Relaxed crystal structures

Mg4Co2TiO8 (I4/mmm), relaxed in r2SCAN:
{"group": "I4/mmm", "cell": {"a": 5.975, "c": 8.4}, "sites": [["Ti", "2a", 0, 0, 0], ["Co", "4c", 0, 0.5, 0], ["Mg", "8f", 0.25, 0.25, 0.25], ["O", "4d", 0, 0.5, 0.25], ["O", "4e", 0, 0, 0.2318], ["O", "8h", 0.2323, 0.2323, 0]]}

Mg3NiTi4O12 (R-3), relaxed in r2SCAN:
{"group": "R-3", "cell": {"a": 10.087, "c": 13.854}, "sites": [["Ni", "6c", 0, 0, 0.3499], ["Mg", "18f", 0.4991, -0.0014, 0.354], ["Ti", "6c", 0, 0, 0.1439], ["Ti", "18f", 0.5002, -0.0016, 0.1437], ["O", "18f", 0.8417, 0.9889, 0.2474], ["O", "18f", 0.343, 0.991, 0.2462], ["O", "18f", 0.8424, 0.4906, 0.2465], ["O", "18f", 0.3423, 0.4918, 0.2469]]}

NiAl6TiO12 (R-3), relaxed in r2SCAN:
{"group": "R-3", "cell": {"a": 9.665, "c": 13.201}, "sites": [["Ni", "6c", 0, 0, 0.3537], ["Al", "18f", 0.4978, -0.0059, 0.3494], ["Ti", "6c", 0, 0, 0.149], ["Al", "18f", 0.4969, -0.0058, 0.146], ["O", "18f", 0.8387, 0.999, 0.2468], ["O", "18f", 0.3454, 0.0001, 0.2524], ["O", "18f", 0.8446, 0.5015, 0.252], ["O", "18f", 0.3526, 0.4932, 0.2463]]}

NiAl6TiO12 (R-3), relaxed in r2SCANh:
{"group": "R-3", "cell": {"a": 9.64, "c": 13.17}, "sites": [["Ni", "6c", 0, 0, 0.3544], ["Al", "18f", 0.4977, -0.006, 0.3494], ["Ti", "6c", 0, 0, 0.1486], ["Al", "18f", 0.4969, -0.0056, 0.146], ["O", "18f", 0.8391, 0.999, 0.2467], ["O", "18f", 0.3454, 0.0001, 0.2526], ["O", "18f", 0.8444, 0.5013, 0.2519], ["O", "18f", 0.3526, 0.4929, 0.2461]]}

Mg12Ni5Ti2O21 (C2), relaxed in r2SCAN:
{"group": "C2", "cell": {"a": 5.144, "b": 8.909, "c": 16.802, "beta": 95.86}, "sites": [["Ni", "2a", 0, 0, 0], ["Ni", "2a", 0, 0.3327, 0], ["Ni", "2a", 0, 0.669, 0], ["Mg", "4c", 0.706, 0.0025, 0.1434], ["Mg", "4c", 0.7217, 0.3372, 0.1435], ["Mg", "4c", 0.7157, 0.662, 0.1435], ["Ti", "4c", 0.4284, 0.3339, 0.2852], ["Ni", "4c", 0.4284, 0.6672, 0.2853], ["Mg", "4c", 0.1488, 0.0018, 0.4272], ["Mg", "4c", 0.1373, 0.3365, 0.4272], ["Mg", "4c", 0.1411, 0.6634, 0.4272], ["O", "4c", 0.3582, 0.0007, 0.0739], ["O", "4c", 0.3561, 0.3341, 0.0705], ["O", "4c", 0.3574, 0.6669, 0.0725], ["O", "4c", 0.0452, 0.9931, 0.2137], ["O", "4c", 0.0953, 0.3246, 0.2137], ["O", "4c", 0.0731, 0.684, 0.2137], ["O", "4c", 0.8101, 0.9934, 0.3567], ["O", "4c", 0.7625, 0.3252, 0.3567], ["O", "4c", 0.784, 0.6831, 0.3567], ["O", "2b", 0, 0.5006, 0.5], ["O", "2b", 0, 0.8339, 0.5], ["O", "2b", 0, 0.1672, 0.5]]}

Y3NiAl3TiO12 (Ia-3), relaxed in r2SCAN:
{"group": "Ia-3", "cell": {"a": 12.175}, "sites": [["Ni", "8a", 0, 0, 0], ["Ti", "8b", 0.25, 0.25, 0.25], ["Y", "24d", 0.1196, 0, 0.25], ["Al", "24d", 0.3752, 0, 0.25], ["O", "48e", 0.9671, 0.0607, 0.1571], ["O", "48e", 0.7996, 0.2203, 0.0995]]}

NiAl6TiO12 (R3), relaxed in r2SCAN:
{"group": "R3", "cell": {"a": 4.811, "c": 26.521}, "sites": [["Al", "3a", 0, 0, 0.076], ["Al", "3a", 0, 0, 0.1751], ["Ni", "3a", 0, 0, 0.3214], ["Al", "3a", 0, 0, 0.4249], ["Al", "3a", 0, 0, 0.5707], ["Ti", "3a", 0, 0, 0.6732], ["Al", "3a", 0, 0, 0.8222], ["Al", "3a", 0, 0, 0.9219], ["O", "9b", 0.6923, -0.0017, 0.124], ["O", "9b", 0.3168, 0.0033, 0.3766], ["O", "9b", 0.6893, -0.022, 0.6204], ["O", "9b", 0.3059, -0.0011, 0.872]]}

NiAl6TiO12 (P-1), relaxed in r2SCAN:
{"group": "P-1", "cell": {"a": 7.088, "b": 7.099, "c": 7.125, "alpha": 85.2, "beta": 85.49, "gamma": 85.86}, "sites": [["Ni", "2i", 0.3537, 0.3529, 0.353], ["Ti", "2i", 0.8485, 0.8499, 0.361], ["Al", "2i", 0.8497, 0.3569, 0.8542], ["Al", "2i", 0.3578, 0.848, 0.8547], ["Al", "2i", 0.1541, 0.1507, 0.1437], ["Al", "2i", 0.646, 0.6433, 0.1449], ["Al", "2i", 0.6453, 0.1564, 0.6522], ["Al", "2i", 0.1515, 0.6482, 0.6555], ["O", "2i", 0.0882, 0.4024, 0.2437], ["O", "2i", 0.2437, 0.0821, 0.3987], ["O", "2i", 0.4022, 0.2433, 0.0882], ["O", "2i", 0.5951, 0.9076, 0.2494], ["O", "2i", 0.2552, 0.5996, 0.9056], ["O", "2i", 0.9053, 0.2586, 0.5944], ["O", "2i", 0.0913, 0.9051, 0.7545], ["O", "2i", 0.7533, 0.0962, 0.9051], ["O", "2i", 0.9056, 0.7464, 0.093], ["O", "2i", 0.5976, 0.3894, 0.7574], ["O", "2i", 0.7491, 0.5931, 0.3861], ["O", "2i", 0.3867, 0.759, 0.5963]]}

NiAl6TiO12 (R3c), relaxed in r2SCAN:
{"group": "R3c", "cell": {"a": 9.666, "c": 13.194}, "sites": [["Ni", "6a", 0, 0, 0.355], ["Al", "18b", 0.5048, 0.005, 0.3496], ["Ti", "6a", 0, 0, 0.151], ["Al", "18b", 0.5013, 0.0053, 0.147], ["O", "18b", 0.837, 0.9955, 0.2461], ["O", "18b", 0.3475, 0.0031, 0.249], ["O", "18b", 0.8595, 0.511, 0.2522], ["O", "18b", 0.3464, 0.5015, 0.2475]]}
